Relaxed structures from a DFT study of the N vacancy at the prismatic stacking fault on (11-20) in AlN (P63mc)

They can include metastable forms and reference structures, such as a clean host or a free molecule. Learned potentials proposed many of the starting structures, and made any amorphous part.

A guest at one site (Al120N119, charge +1), relaxed in r2SCAN:
239
Lattice="9.9579 0 0 0 10.7633 0 -2.4895 0 23.4933" pbc="T T T"
Al 0.015 0.895 0.717
N 3.093 0.895 0.721
Al 4.994 0.895 0.716
N 8.073 0.895 0.719
N 0.604 4.482 0.721
Al 2.504 4.482 0.718
N 5.583 4.483 0.72
Al 7.483 4.483 0.716
Al 0.015 6.276 0.716
N 3.094 6.276 0.719
Al 4.994 6.276 0.715
N 8.073 6.277 0.718
N 0.604 9.864 0.72
Al 2.504 9.864 0.717
N 5.583 9.864 0.719
Al 7.483 9.865 0.715
N 0.604 1.789 2.277
Al 2.504 1.79 2.272
N 5.582 1.79 2.275
Al 7.483 1.791 2.268
Al 0.014 3.583 2.27
N 3.093 3.583 2.276
Al 4.993 3.584 2.269
N 8.072 3.585 2.274
N 0.604 7.171 2.275
Al 2.503 7.171 2.269
N 5.582 7.171 2.274
Al 7.482 7.172 2.268
Al 0.014 8.965 2.268
N 3.093 8.965 2.274
Al 4.993 8.965 2.267
N 8.072 8.966 2.272
Al 0.014 0.89 3.823
N 3.092 0.891 3.836
Al 4.992 0.89 3.82
N 8.072 0.893 3.828
N 0.603 4.476 3.831
Al 2.503 4.478 3.825
N 5.581 4.478 3.829
Al 7.482 4.481 3.821
Al 0.013 6.271 3.821
N 3.092 6.272 3.828
Al 4.992 6.272 3.82
N 8.071 6.275 3.826
N 0.603 9.859 3.829
Al 2.502 9.859 3.822
N 5.581 9.86 3.827
Al 7.481 9.863 3.819
N 0.603 1.783 5.39
Al 2.5 1.789 5.381
N 5.58 1.784 5.384
Al 7.482 1.792 5.372
Al 0.012 3.578 5.377
N 3.092 3.578 5.39
Al 4.993 3.58 5.375
N 8.07 3.585 5.384
N 0.601 7.164 5.384
Al 2.5 7.164 5.374
N 5.579 7.166 5.383
Al 7.48 7.171 5.373
Al 0.01 8.957 5.371
N 3.089 8.961 5.387
Al 4.991 8.958 5.37
N 8.068 8.967 5.382
Al 0.012 0.877 6.926
Al 4.989 0.876 6.916
N 8.071 0.901 6.937
N 0.603 4.464 6.942
Al 2.498 4.472 6.934
N 5.577 4.47 6.939
Al 7.478 4.489 6.926
Al 0.007 6.258 6.925
N 3.089 6.266 6.937
Al 4.989 6.262 6.924
N 8.066 6.281 6.934
N 0.596 9.849 6.937
Al 2.49 9.861 6.922
N 5.576 9.853 6.933
Al 7.475 9.871 6.921
N 3.091 0.887 6.957
N 0.626 1.768 8.502
Al 2.515 1.778 8.512
N 5.579 1.787 8.474
Al 7.486 1.819 8.474
Al 0.016 3.563 8.494
N 3.096 3.561 8.514
Al 4.99 3.573 8.491
N 8.08 3.591 8.486
N 0.604 7.162 8.482
Al 2.493 7.17 8.476
N 5.58 7.166 8.484
Al 7.473 7.188 8.484
Al -0.009 8.933 8.471
Al 4.988 8.942 8.476
N 3.091 8.968 8.487
N 8.064 8.975 8.484
Al -0.003 0.893 10.007
Al 5.083 0.899 10
N 8.06 0.96 10.006
N 0.607 4.418 10.016
N 5.588 4.419 10.013
Al 2.499 4.486 10.02
Al 7.485 4.489 10.01
Al 0.009 6.272 10.007
N 3.094 6.344 10.01
Al 4.994 6.273 10.008
N 8.073 6.342 10.008
Al 2.441 9.741 10.017
N 0.585 9.793 10.013
N 5.571 9.817 10.001
Al 7.483 9.866 10.004
Al 7.482 0.905 11.816
N 0.603 0.968 11.801
N 5.567 0.978 11.806
N 3.097 4.425 11.816
N 8.073 4.425 11.813
Al 0.009 4.495 11.819
Al 4.995 4.495 11.818
N 0.604 6.349 11.809
Al 2.498 6.274 11.815
N 5.584 6.35 11.808
Al 7.481 6.279 11.813
N 8.057 9.813 11.811
Al -0.014 9.871 11.824
N 3.093 9.865 11.76
Al 5.002 9.885 11.809
Al 2.475 0.904 11.851
Al 0.001 1.831 13.342
N 3.09 1.795 13.338
Al 4.984 1.833 13.346
N 8.069 1.79 13.333
N 0.603 3.604 13.339
Al 2.493 3.583 13.342
N 5.583 3.605 13.34
Al 7.475 3.578 13.339
Al 0.005 7.203 13.333
N 3.092 7.193 13.321
Al 4.986 7.204 13.331
N 8.07 7.177 13.334
N 0.606 8.992 13.328
Al 2.493 8.967 13.328
N 5.569 8.994 13.326
Al 7.466 8.952 13.34
N 0.594 0.913 14.882
Al 2.49 0.898 14.906
N 5.575 0.914 14.883
Al 7.474 0.894 14.898
Al 0.006 4.506 14.898
N 3.087 4.492 14.886
Al 4.986 4.507 14.898
N 8.066 4.485 14.887
N 0.598 6.298 14.882
Al 2.496 6.285 14.891
N 5.575 6.299 14.882
Al 7.475 6.277 14.895
Al 0.003 9.884 14.897
N 3.084 9.872 14.872
Al 4.984 9.887 14.896
N 8.062 9.865 14.883
Al 0.008 1.806 16.448
N 3.089 1.801 16.438
Al 4.99 1.806 16.449
N 8.067 1.798 16.438
N 0.599 3.599 16.439
Al 2.499 3.598 16.448
N 5.578 3.599 16.439
Al 7.478 3.594 16.448
Al 0.01 7.186 16.446
N 3.089 7.183 16.435
Al 4.989 7.186 16.446
N 8.067 7.18 16.438
N 0.599 8.981 16.435
Al 2.499 8.975 16.442
N 5.577 8.981 16.435
Al 7.478 8.973 16.447
N 0.601 0.904 17.993
Al 2.5 0.903 18.001
N 5.58 0.904 17.993
Al 7.48 0.902 18
N -1.888 4.489 17.996
Al 0.011 4.492 18.001
N 3.091 4.491 17.995
Al 4.991 4.493 18.001
N 0.601 6.287 17.992
Al 2.501 6.285 17.997
N 5.58 6.287 17.992
Al 7.48 6.283 17.999
N -1.889 9.871 17.993
Al 0.011 9.874 17.999
N 3.09 9.873 17.989
Al 4.99 9.874 17.999
N -1.887 1.797 19.549
N 3.092 1.798 19.549
N 0.603 3.592 19.548
N 5.581 3.593 19.548
N -1.887 7.179 19.549
N 3.092 7.18 19.547
N 0.603 8.974 19.546
Al 2.502 8.974 19.55
N 5.581 8.975 19.546
Al 0.013 1.799 19.553
Al 4.992 1.799 19.553
Al 2.502 3.593 19.552
Al 7.481 3.592 19.553
Al 0.013 7.18 19.552
Al 4.992 7.181 19.552
Al 7.481 8.973 19.552
N 0.604 0.899 21.103
Al 2.503 0.899 21.104
N 5.583 0.899 21.102
Al 7.483 0.899 21.105
N -1.886 4.487 21.105
Al 0.014 4.487 21.106
N 3.093 4.487 21.104
Al 4.993 4.487 21.105
N 0.604 6.281 21.102
Al 2.504 6.281 21.103
N 5.582 6.281 21.102
Al 7.483 6.28 21.104
N -1.886 9.868 21.103
Al 0.014 9.869 21.105
N 3.093 9.869 21.102
Al 4.993 9.869 21.104
N -1.885 1.794 22.659
Al 0.015 1.794 22.659
N 3.093 1.794 22.658
Al 4.994 1.794 22.657
N 0.604 3.588 22.658
Al 2.504 3.588 22.657
N 5.583 3.588 22.657
Al 7.483 3.588 22.658
N -1.885 7.175 22.658
Al 0.015 7.176 22.657
N 3.093 7.176 22.658
Al 4.994 7.176 22.657
N 0.604 8.97 22.657
Al 2.504 8.969 22.656
N 5.583 8.97 22.656
Al 7.483 8.969 22.657

A guest at one site (Al120N119, charge +1), relaxed in r2SCAN:
239
Lattice="9.9579 0 0 0 10.7633 0 -2.4895 0 23.4933" pbc="T T T"
Al 0.011 0.896 0.713
N 3.09 0.897 0.72
Al 4.99 0.896 0.713
N 8.069 0.897 0.719
N 0.601 4.485 0.72
Al 2.5 4.485 0.712
N 5.579 4.485 0.72
Al 7.479 4.486 0.713
Al 0.011 6.279 0.713
N 3.09 6.278 0.72
Al 4.99 6.279 0.713
N 8.069 6.279 0.719
N 0.601 9.866 0.72
Al 2.5 9.866 0.713
N 5.58 9.866 0.719
Al 7.479 9.867 0.713
N 0.599 1.794 2.274
Al 2.498 1.793 2.265
N 5.577 1.794 2.273
Al 7.477 1.794 2.265
Al 0.008 3.587 2.264
N 3.089 3.588 2.276
Al 4.989 3.587 2.264
N 8.066 3.589 2.275
N 0.599 7.175 2.275
Al 2.498 7.178 2.264
N 5.577 7.175 2.274
Al 7.477 7.177 2.265
Al 0.009 8.969 2.266
N 3.088 8.97 2.275
Al 4.989 8.969 2.266
N 8.067 8.97 2.274
Al 0.005 0.894 3.816
N 3.086 0.9 3.83
Al 4.987 0.894 3.816
N 8.064 0.899 3.827
N 0.596 4.484 3.83
Al 2.493 4.491 3.809
N 5.573 4.484 3.829
Al 7.474 4.488 3.817
Al 0.005 6.28 3.819
N 3.085 6.28 3.83
Al 4.986 6.28 3.819
N 8.064 6.28 3.827
N 0.597 9.865 3.828
Al 2.496 9.868 3.819
N 5.575 9.865 3.827
Al 7.476 9.867 3.819
N 0.592 1.792 5.38
Al 2.487 1.793 5.368
N 5.573 1.792 5.381
Al 7.473 1.794 5.371
Al -0.002 3.58 5.366
N 3.085 3.588 5.387
Al 4.987 3.58 5.365
N 8.058 3.593 5.385
N 0.595 7.172 5.385
Al 2.492 7.188 5.367
N 5.572 7.172 5.384
Al 7.473 7.18 5.372
Al 0.004 8.97 5.374
N 3.085 8.977 5.387
Al 4.987 8.969 5.374
N 8.063 8.973 5.383
Al -0.002 0.885 6.919
N 3.085 0.923 6.94
Al 4.986 0.884 6.919
N 8.06 0.906 6.934
N 0.599 4.474 6.939
Al 2.469 4.532 6.863
N 5.55 4.476 6.938
Al 7.472 4.498 6.924
Al -0.004 6.281 6.93
N 3.084 6.285 6.939
Al 4.985 6.282 6.93
N 8.058 6.284 6.933
N 0.595 9.863 6.934
Al 2.49 9.874 6.932
N 5.57 9.861 6.934
Al 7.471 9.873 6.928
N 0.607 1.796 8.479
Al 2.479 1.782 8.49
N 5.567 1.787 8.48
Al 7.478 1.809 8.486
Al -0.006 3.567 8.487
Al 5.056 3.564 8.488
N 8.059 3.597 8.481
N 0.601 7.169 8.484
Al 2.488 7.201 8.492
N 5.58 7.168 8.486
Al 7.474 7.199 8.49
Al 0.002 8.954 8.49
N 3.091 8.981 8.489
Al 4.986 8.953 8.491
N 8.069 8.979 8.485
Al 0.009 0.899 10.019
Al 4.998 0.898 10.023
N 3.1 0.996 10.017
N 8.072 0.966 10.007
N 0.63 4.406 9.996
N 5.565 4.416 10.012
Al 2.519 4.468 10.023
Al 7.483 4.486 10.016
Al 0.015 6.275 10.009
N 3.097 6.31 9.989
Al 4.994 6.279 10.012
N 8.075 6.331 10.004
N 0.607 9.814 10.005
N 5.582 9.813 10.007
Al 2.498 9.874 10.015
Al 7.48 9.872 10.012
Al 2.499 0.901 11.83
Al 7.484 0.895 11.822
N 0.606 0.966 11.812
N 5.589 0.966 11.814
N 3.1 4.412 11.813
N 8.078 4.414 11.806
Al 0.019 4.479 11.819
Al 4.994 4.489 11.832
N 0.608 6.332 11.803
Al 2.501 6.268 11.816
N 5.588 6.337 11.806
Al 7.487 6.275 11.818
N 3.098 9.815 11.804
N 8.076 9.805 11.808
Al 0.013 9.872 11.818
Al 4.997 9.874 11.82
Al 0.009 1.815 13.343
N 3.099 1.786 13.344
Al 4.991 1.816 13.344
N 8.076 1.784 13.341
N 0.608 3.596 13.339
Al 2.499 3.562 13.347
N 5.589 3.597 13.342
Al 7.481 3.564 13.341
Al 0.012 7.195 13.334
N 3.097 7.165 13.327
Al 4.991 7.197 13.336
N 8.077 7.166 13.334
Al 7.48 8.948 13.336
N 0.609 8.977 13.332
Al 2.501 8.95 13.332
N 5.586 8.977 13.335
N 0.602 0.903 14.888
Al 2.5 0.885 14.901
N 5.581 0.903 14.889
Al 7.479 0.885 14.899
Al 0.011 4.496 14.898
N 3.092 4.478 14.887
Al 4.991 4.496 14.901
N 8.07 4.477 14.887
N 0.602 6.287 14.884
Al 2.5 6.27 14.894
N 5.58 6.287 14.885
Al 7.48 6.269 14.896
Al 0.011 9.874 14.895
N 3.091 9.856 14.884
Al 4.99 9.875 14.897
N 8.07 9.857 14.886
Al 0.014 1.796 16.447
N 3.093 1.791 16.442
Al 4.993 1.796 16.448
N 8.072 1.791 16.441
N 0.603 3.59 16.44
Al 2.503 3.585 16.448
N 5.582 3.59 16.442
Al 7.483 3.585 16.447
Al 0.014 7.178 16.445
N 3.093 7.173 16.438
Al 4.993 7.178 16.446
N 8.072 7.172 16.439
N 0.603 8.971 16.439
Al 2.503 8.966 16.445
N 5.582 8.972 16.44
Al 7.482 8.966 16.446
N 0.604 0.897 17.996
Al 2.503 0.895 18
N 5.583 0.897 17.997
Al 7.483 0.895 17.999
N -1.886 4.483 17.996
Al 0.014 4.486 17.999
N 3.093 4.484 17.996
Al 4.993 4.486 18
N 0.604 6.279 17.995
Al 2.504 6.277 17.997
N 5.583 6.279 17.995
Al 7.483 6.277 17.998
N -1.886 9.865 17.995
Al 0.014 9.867 17.998
N 3.093 9.865 17.995
Al 4.993 9.867 17.998
N -1.886 7.175 19.55
Al 0.014 7.176 19.55
N 3.093 7.175 19.549
N 0.604 8.969 19.549
Al 2.504 8.969 19.55
N 5.583 8.969 19.55
N -1.886 1.793 19.55
Al 0.014 1.794 19.551
N 3.093 1.794 19.55
Al 4.993 1.794 19.551
N 0.604 3.588 19.55
Al 2.504 3.587 19.551
N 5.583 3.588 19.551
Al 7.483 3.587 19.551
Al 4.993 7.176 19.55
Al 7.483 8.969 19.55
N 0.603 0.897 21.105
Al 2.503 0.896 21.103
N 5.582 0.897 21.105
Al 7.482 0.896 21.103
N -1.886 4.485 21.105
Al 0.014 4.485 21.102
N 3.093 4.485 21.104
Al 4.993 4.485 21.103
N 0.603 6.278 21.104
Al 2.503 6.278 21.102
N 5.582 6.279 21.104
Al 7.482 6.278 21.102
N -1.886 9.866 21.104
Al 0.014 9.866 21.102
N 3.093 9.866 21.104
Al 4.993 9.866 21.102
N -1.887 1.794 22.659
Al 0.012 1.794 22.654
N 3.092 1.794 22.659
Al 4.991 1.794 22.654
N 0.602 3.587 22.659
Al 2.502 3.587 22.654
N 5.581 3.588 22.659
Al 7.481 3.587 22.655
N -1.887 7.175 22.659
Al 0.013 7.176 22.654
N 3.092 7.175 22.658
Al 4.992 7.176 22.654
N 0.602 8.969 22.659
Al 2.502 8.969 22.654
N 5.581 8.969 22.658
Al 7.481 8.969 22.654

A guest at one site (Al120N119, charge +1), relaxed in r2SCAN:
239
Lattice="9.9579 0 0 0 10.7633 0 -2.4895 0 23.4933" pbc="T T T"
Al 0.01 0.895 0.712
N 3.09 0.895 0.723
Al 4.991 0.895 0.711
N 8.069 0.897 0.72
N 0.601 4.483 0.721
Al 2.5 4.485 0.712
N 5.579 4.483 0.72
Al 7.479 4.485 0.712
Al 0.011 6.277 0.712
N 3.09 6.277 0.72
Al 4.99 6.277 0.712
N 8.069 6.278 0.719
N 0.601 9.866 0.719
Al 2.5 9.864 0.711
N 5.579 9.866 0.719
Al 7.479 9.866 0.711
N 0.599 1.792 2.277
Al 2.496 1.797 2.259
N 5.576 1.792 2.275
Al 7.478 1.796 2.263
Al 0.008 3.588 2.265
N 3.088 3.586 2.277
Al 4.989 3.588 2.265
N 8.067 3.588 2.273
N 0.599 7.174 2.274
Al 2.498 7.174 2.264
N 5.578 7.174 2.273
Al 7.478 7.175 2.265
Al 0.008 8.966 2.262
N 3.089 8.969 2.274
Al 4.99 8.966 2.262
N 8.067 8.969 2.273
Al 0.004 0.891 3.814
N 3.088 0.893 3.835
Al 4.99 0.89 3.811
N 8.064 0.899 3.829
N 0.598 4.481 3.829
Al 2.495 4.489 3.815
N 5.574 4.482 3.828
Al 7.476 4.487 3.818
Al 0.006 6.278 3.819
N 3.087 6.279 3.829
Al 4.989 6.278 3.818
N 8.065 6.279 3.827
N 0.596 9.865 3.825
Al 2.491 9.862 3.812
N 5.576 9.865 3.825
Al 7.477 9.865 3.817
Al 2.484 1.816 5.337
N 0.604 1.786 5.39
N 5.559 1.79 5.381
Al 7.479 1.799 5.37
Al 0.002 3.594 5.377
N 3.086 3.583 5.391
Al 4.989 3.595 5.376
N 8.062 3.587 5.38
N 0.596 7.177 5.381
Al 2.493 7.172 5.374
N 5.573 7.175 5.38
Al 7.475 7.175 5.374
Al 0.003 8.965 5.367
N 3.087 8.981 5.38
Al 4.989 8.963 5.365
N 8.063 8.974 5.383
Al -0.006 0.888 6.929
Al 5.062 0.886 6.927
N 8.052 0.905 6.931
N 0.593 4.479 6.932
Al 2.486 4.503 6.928
N 5.573 4.478 6.931
Al 7.472 4.497 6.928
Al 0.001 6.273 6.928
N 3.085 6.289 6.931
Al 4.985 6.272 6.928
N 8.062 6.287 6.931
Al 2.483 9.833 6.926
N 0.603 9.869 6.931
N 5.56 9.859 6.931
Al 7.477 9.87 6.929
N 0.607 1.783 8.475
N 5.565 1.785 8.477
Al 7.476 1.819 8.493
Al -0.002 3.578 8.488
N 3.094 3.597 8.476
Al 4.989 3.578 8.488
N 8.067 3.595 8.481
N 0.604 7.17 8.48
Al 2.493 7.193 8.488
N 5.581 7.169 8.48
Al 7.475 7.194 8.489
Al 0.002 8.946 8.496
Al 4.988 8.943 8.498
N 3.094 8.989 8.477
N 8.07 8.98 8.478
Al 2.471 1.855 8.55
Al 0.006 0.888 10.018
N 3.101 0.948 9.995
Al 4.998 0.886 10.017
N 8.071 0.961 10.005
N 0.61 4.42 10.005
N 5.585 4.42 10.007
Al 2.502 4.501 10.018
Al 7.482 4.49 10.015
Al 0.013 6.278 10.013
N 3.098 6.348 10.006
Al 4.997 6.277 10.014
N 8.075 6.342 10.007
N 0.604 9.805 10.007
N 5.586 9.804 10.007
Al 2.496 9.862 10.019
Al 7.482 9.867 10.015
Al 2.502 0.89 11.825
Al 7.482 0.895 11.82
N 0.609 0.962 11.807
N 5.584 0.961 11.809
N 3.098 4.424 11.808
N 8.077 4.422 11.809
Al 0.015 4.489 11.819
Al 4.995 4.489 11.82
N 0.61 6.343 11.808
Al 2.505 6.28 11.821
N 5.588 6.343 11.81
Al 7.485 6.277 11.819
N 3.098 9.805 11.808
N 8.076 9.805 11.81
Al 0.013 9.867 11.822
Al 4.996 9.867 11.822
Al 0.01 1.817 13.338
N 3.097 1.786 13.336
Al 4.99 1.817 13.338
N 8.076 1.785 13.337
N 0.608 3.597 13.337
Al 2.5 3.568 13.337
N 5.587 3.597 13.337
Al 7.479 3.567 13.337
Al 0.011 7.197 13.337
N 3.099 7.169 13.338
Al 4.991 7.197 13.338
N 8.077 7.168 13.338
Al 2.5 8.948 13.339
Al 7.48 8.948 13.339
N 0.609 8.979 13.338
N 5.587 8.979 13.338
N 0.602 0.905 14.886
Al 2.5 0.888 14.897
N 5.58 0.905 14.887
Al 7.479 0.887 14.896
Al 0.011 4.495 14.896
N 3.091 4.477 14.886
Al 4.99 4.495 14.896
N 8.07 4.477 14.887
N 0.602 6.287 14.887
Al 2.5 6.269 14.896
N 5.581 6.287 14.888
Al 7.48 6.269 14.896
Al 0.011 9.877 14.897
N 3.091 9.86 14.887
Al 4.99 9.877 14.897
N 8.07 9.859 14.887
Al 0.014 1.797 16.445
N 3.093 1.792 16.441
Al 4.993 1.797 16.445
N 8.071 1.791 16.441
N 0.603 3.591 16.441
Al 2.503 3.586 16.445
N 5.582 3.591 16.441
Al 7.482 3.586 16.445
Al 0.014 7.178 16.445
N 3.093 7.173 16.441
Al 4.993 7.178 16.445
N 8.072 7.173 16.441
N 0.603 8.972 16.441
Al 2.503 8.967 16.445
N 5.582 8.972 16.441
Al 7.482 8.967 16.445
N 0.604 0.898 17.996
Al 2.503 0.896 17.997
N 5.583 0.898 17.996
Al 7.482 0.896 17.997
N -1.886 4.484 17.997
Al 0.014 4.486 17.997
N 3.093 4.484 17.996
Al 4.993 4.486 17.997
N 0.604 6.279 17.996
Al 2.503 6.278 17.997
N 5.583 6.279 17.996
Al 7.482 6.277 17.997
N -1.886 9.865 17.996
Al 0.014 9.867 17.997
N 3.093 9.866 17.996
Al 4.993 9.868 17.997
Al 0.014 1.794 19.549
Al 4.993 1.794 19.549
Al 2.504 3.587 19.549
Al 7.482 3.587 19.549
Al 0.014 7.176 19.549
Al 4.993 7.176 19.549
Al 2.504 8.969 19.549
Al 7.482 8.969 19.549
N -1.886 1.793 19.551
N 3.093 1.793 19.55
N 0.604 3.588 19.55
N 5.583 3.588 19.55
N -1.886 7.175 19.55
N 3.093 7.175 19.55
N 0.604 8.969 19.55
N 5.583 8.969 19.55
N 0.603 0.896 21.105
Al 2.503 0.896 21.101
N 5.582 0.897 21.105
Al 7.482 0.896 21.101
N -1.886 4.484 21.105
Al 0.014 4.484 21.101
N 3.093 4.484 21.105
Al 4.993 4.485 21.101
N 0.603 6.278 21.105
Al 2.503 6.278 21.101
N 5.582 6.278 21.104
Al 7.482 6.278 21.101
N -1.886 9.866 21.105
Al 0.013 9.866 21.101
N 3.093 9.866 21.104
Al 4.993 9.866 21.101
N -1.887 1.793 22.66
Al 0.012 1.793 22.653
N 3.091 1.793 22.659
Al 4.992 1.794 22.653
N 0.602 3.586 22.66
Al 2.502 3.587 22.653
N 5.581 3.587 22.659
Al 7.481 3.587 22.653
N -1.887 7.175 22.659
Al 0.012 7.175 22.653
N 3.092 7.175 22.658
Al 4.992 7.175 22.653
N 0.602 8.968 22.659
Al 2.502 8.968 22.652
N 5.581 8.969 22.658
Al 7.481 8.968 22.652

A guest at one site (Al120N119, charge +1), relaxed in r2SCAN:
239
Lattice="9.9579 0 0 0 10.7633 0 -2.4895 0 23.4933" pbc="T T T"
Al 0.007 0.894 0.709
N 3.089 0.897 0.721
Al 4.99 0.894 0.709
N 8.067 0.897 0.72
N 0.599 4.484 0.723
Al 2.496 4.488 0.705
N 5.576 4.484 0.721
Al 7.477 4.487 0.71
Al 0.007 6.279 0.712
N 3.088 6.278 0.723
Al 4.989 6.279 0.712
N 8.066 6.279 0.72
N 0.599 9.865 0.72
Al 2.498 9.866 0.711
N 5.578 9.866 0.719
Al 7.478 9.866 0.712
N 0.595 1.794 2.272
Al 2.49 1.79 2.259
N 5.576 1.794 2.272
Al 7.476 1.793 2.264
Al 0.003 3.582 2.26
N 3.088 3.584 2.283
Al 4.99 3.582 2.258
N 8.063 3.59 2.276
N 0.598 7.174 2.276
Al 2.495 7.181 2.261
N 5.574 7.174 2.275
Al 7.476 7.178 2.264
Al 0.006 8.97 2.266
N 3.088 8.971 2.276
Al 4.989 8.97 2.265
N 8.065 8.97 2.274
Al 0.002 0.894 3.814
N 3.087 0.909 3.826
Al 4.989 0.893 3.812
N 8.062 0.9 3.827
N 0.603 4.48 3.833
Al 2.481 4.511 3.779
N 5.559 4.483 3.826
Al 7.479 4.489 3.817
Al 0.002 6.287 3.824
N 3.086 6.275 3.834
Al 4.989 6.289 3.823
N 8.062 6.277 3.826
N 0.596 9.87 3.826
Al 2.493 9.862 3.821
N 5.573 9.868 3.826
Al 7.475 9.865 3.822
Al 2.482 1.75 5.377
N 0.603 1.802 5.379
N 5.56 1.793 5.379
Al 7.479 1.79 5.378
Al -0.004 3.586 5.378
Al 5.069 3.585 5.377
N 8.052 3.591 5.379
N 0.594 7.175 5.38
Al 2.489 7.187 5.378
N 5.574 7.174 5.379
Al 7.475 7.181 5.378
Al 0.003 8.972 5.378
N 3.085 8.975 5.38
Al 4.987 8.971 5.378
N 8.063 8.973 5.38
Al 0.001 0.886 6.939
N 3.087 0.917 6.929
Al 4.987 0.884 6.941
N 8.062 0.907 6.928
N 0.603 4.473 6.922
N 5.558 4.477 6.93
Al 7.477 4.498 6.937
Al 0 6.279 6.93
N 3.086 6.283 6.922
Al 4.987 6.281 6.931
N 8.061 6.284 6.931
N 0.596 9.863 6.93
Al 2.492 9.872 6.932
N 5.573 9.861 6.93
Al 7.473 9.874 6.932
Al 2.479 4.522 6.976
N 0.603 1.785 8.481
Al 2.49 1.812 8.498
N 5.584 1.785 8.481
Al 7.476 1.814 8.494
Al 0.003 3.561 8.499
N 3.095 3.593 8.47
Al 4.989 3.56 8.5
N 8.071 3.599 8.478
N 0.605 7.165 8.477
Al 2.494 7.203 8.499
N 5.582 7.166 8.479
Al 7.476 7.199 8.494
Al 0.006 8.95 8.493
Al 4.989 8.95 8.493
N 3.095 8.98 8.478
N 8.073 8.979 8.48
Al 0.015 0.891 10.017
Al 4.997 0.892 10.017
N 3.1 0.961 10.006
N 8.078 0.96 10.007
N 0.611 4.422 10.003
N 5.587 4.422 10.005
Al 2.504 4.489 10.019
Al 7.484 4.489 10.016
Al 0.015 6.277 10.014
N 3.099 6.338 10.003
Al 4.996 6.277 10.014
N 8.077 6.341 10.007
N 0.61 9.803 10.007
N 5.589 9.803 10.008
Al 2.506 9.87 10.015
Al 7.485 9.869 10.015
Al 2.507 0.893 11.82
Al 7.487 0.893 11.819
N 0.612 0.959 11.811
N 5.59 0.96 11.811
N 3.101 4.42 11.809
N 8.079 4.421 11.81
Al 0.017 4.487 11.818
Al 4.998 4.488 11.819
N 0.612 6.341 11.809
Al 2.507 6.277 11.819
N 5.59 6.341 11.81
Al 7.487 6.277 11.819
N 3.101 9.803 11.81
N 8.08 9.803 11.811
Al 0.018 9.868 11.819
Al 4.998 9.868 11.819
Al 0.013 1.815 13.337
N 3.1 1.785 13.339
Al 4.992 1.815 13.337
N 8.079 1.785 13.339
N 0.61 3.596 13.338
Al 2.502 3.565 13.337
N 5.589 3.596 13.338
Al 7.482 3.565 13.337
Al 0.013 7.196 13.337
N 3.1 7.166 13.338
Al 4.992 7.197 13.337
N 8.079 7.166 13.338
Al 2.503 8.948 13.337
Al 7.482 8.947 13.337
N 0.611 8.977 13.339
N 5.59 8.977 13.339
N 0.603 0.904 14.888
Al 2.502 0.886 14.895
N 5.582 0.904 14.889
Al 7.481 0.886 14.895
Al 0.012 4.494 14.895
N 3.093 4.476 14.888
Al 4.992 4.494 14.895
N 8.072 4.476 14.888
N 0.603 6.286 14.888
Al 2.502 6.268 14.895
N 5.582 6.286 14.888
Al 7.481 6.268 14.895
Al 0.012 9.876 14.895
N 3.093 9.858 14.888
Al 4.992 9.876 14.895
N 8.072 9.858 14.889
Al 0.015 1.796 16.444
N 3.093 1.791 16.442
Al 4.994 1.796 16.444
N 8.072 1.791 16.442
N 0.604 3.59 16.442
Al 2.504 3.585 16.444
N 5.583 3.59 16.442
Al 7.483 3.584 16.444
Al 0.015 7.177 16.444
N 3.093 7.172 16.442
Al 4.994 7.178 16.444
N 8.072 7.172 16.442
N 0.604 8.971 16.442
Al 2.504 8.966 16.444
N 5.583 8.971 16.442
Al 7.483 8.966 16.444
N 0.604 0.897 17.997
Al 2.504 0.895 17.996
N 5.583 0.897 17.997
Al 7.483 0.895 17.996
N -1.885 4.483 17.998
Al 0.014 4.485 17.996
N 3.093 4.483 17.997
Al 4.993 4.485 17.996
N 0.604 6.279 17.998
Al 2.504 6.277 17.996
N 5.583 6.279 17.997
Al 7.483 6.277 17.996
N -1.886 9.865 17.997
Al 0.014 9.867 17.996
N 3.093 9.865 17.997
Al 4.993 9.867 17.996
Al 0.014 1.793 19.548
Al 4.993 1.794 19.548
Al 2.503 3.586 19.548
Al 7.482 3.586 19.548
Al 0.014 7.175 19.548
Al 4.993 7.176 19.548
Al 2.503 8.968 19.548
Al 7.482 8.968 19.548
N -1.886 1.793 19.551
N 3.093 1.793 19.551
N 0.603 3.587 19.552
N 5.582 3.587 19.551
N -1.886 7.174 19.552
N 3.093 7.175 19.551
N 0.603 8.969 19.551
N 5.582 8.969 19.551
N 0.602 0.896 21.106
Al 2.502 0.896 21.099
N 5.581 0.897 21.105
Al 7.481 0.896 21.099
N -1.887 4.484 21.107
Al 0.012 4.484 21.1
N 3.092 4.484 21.106
Al 4.992 4.485 21.099
N 0.602 6.277 21.107
Al 2.502 6.278 21.1
N 5.581 6.278 21.106
Al 7.481 6.278 21.1
N -1.887 9.866 21.106
Al 0.013 9.866 21.1
N 3.092 9.866 21.105
Al 4.992 9.866 21.1
N -1.889 1.793 22.659
Al 0.01 1.792 22.651
N 3.09 1.794 22.659
Al 4.99 1.793 22.651
N 0.601 3.586 22.663
Al 2.502 3.586 22.651
N 5.579 3.588 22.66
Al 7.479 3.586 22.652
N -1.889 7.174 22.661
Al 0.011 7.176 22.652
N 3.09 7.175 22.66
Al 4.99 7.176 22.651
N 0.601 8.969 22.66
Al 2.501 8.969 22.652
N 5.58 8.969 22.659
Al 7.479 8.968 22.652
